Relaxed crystal structures

ZrNbNi4Si4 (P4/mmm), relaxed in r2SCAN:
{"group": "P4/mmm", "cell": {"a": 3.67, "c": 9.775}, "sites": [["Zr", "1a", 0, 0, 0], ["Nb", "1d", 0.5, 0.5, 0.5], ["Ni", "4i", 0, 0.5, 0.2524], ["Si", "2g", 0, 0, 0.3824], ["Si", "2h", 0.5, 0.5, 0.1194]]}

ZrTiNi4Si4 (P4/mmm), relaxed in r2SCAN:
{"group": "P4/mmm", "cell": {"a": 3.681, "c": 9.73}, "sites": [["Zr", "1a", 0, 0, 0], ["Ti", "1d", 0.5, 0.5, 0.5], ["Ni", "4i", 0, 0.5, 0.2528], ["Si", "2g", 0, 0, 0.3836], ["Si", "2h", 0.5, 0.5, 0.1196]]}

ZrNi3Be2 (P6/mmm), relaxed in r2SCAN:
{"group": "P6/mmm", "cell": {"a": 4.831, "c": 3.381}, "sites": [["Zr", "1a", 0, 0, 0], ["Be", "2c", "1/3", "2/3", 0], ["Ni", "3g", 0.5, 0, 0.5]]}

ZrNi4B (P6/mmm), relaxed in r2SCAN:
{"group": "P6/mmm", "cell": {"a": 4.794, "c": 6.913}, "sites": [["Zr", "1a", 0, 0, 0], ["Zr", "1b", 0, 0, 0.5], ["Ni", "2c", "1/3", "2/3", 0], ["Ni", "6i", 0.5, 0, 0.2887], ["B", "2d", "1/3", "2/3", 0.5]]}

ZrNi4B (R3m), relaxed in r2SCAN:
{"group": "R3m", "cell": {"a": 4.799, "c": 20.562}, "sites": [["Zr", "3a", 0, 0, 0.994], ["Zr", "3a", 0, 0, 0.1517], ["Ni", "3a", 0, 0, 0.8571], ["Ni", "3a", 0, 0, 0.5045], ["Ni", "9b", 0.5005, 0.4995, 0.0753], ["Ni", "9b", 0.5003, 0.4997, 0.9327], ["B", "3a", 0, 0, 0.3386], ["B", "3a", 0, 0, 0.672]]}

ZrNi5 (P6/mmm), relaxed in r2SCAN:
{"group": "P6/mmm", "cell": {"a": 4.704, "c": 3.911}, "sites": [["Zr", "1a", 0, 0, 0], ["Ni", "2c", "1/3", "2/3", 0], ["Ni", "3g", 0.5, 0, 0.5]]}

Zr3Ni7B2 (R-3m), relaxed in r2SCAN:
{"group": "R-3m", "cell": {"a": 4.935, "c": 20.723}, "sites": [["Zr", "3a", 0, 0, 0], ["Zr", "6c", 0, 0, 0.1425], ["Ni", "3b", 0, 0, 0.5], ["Ni", "18h", 0.5003, 0.4997, 0.0695], ["B", "6c", 0, 0, 0.3327]]}

HfZrNi4Si4 (P4/mmm), relaxed in r2SCAN:
{"group": "P4/mmm", "cell": {"a": 3.74, "c": 9.62}, "sites": [["Zr", "1a", 0, 0, 0], ["Hf", "1d", 0.5, 0.5, 0.5], ["Ni", "4i", 0, 0.5, 0.2519], ["Si", "2g", 0, 0, 0.3802], ["Si", "2h", 0.5, 0.5, 0.1207]]}
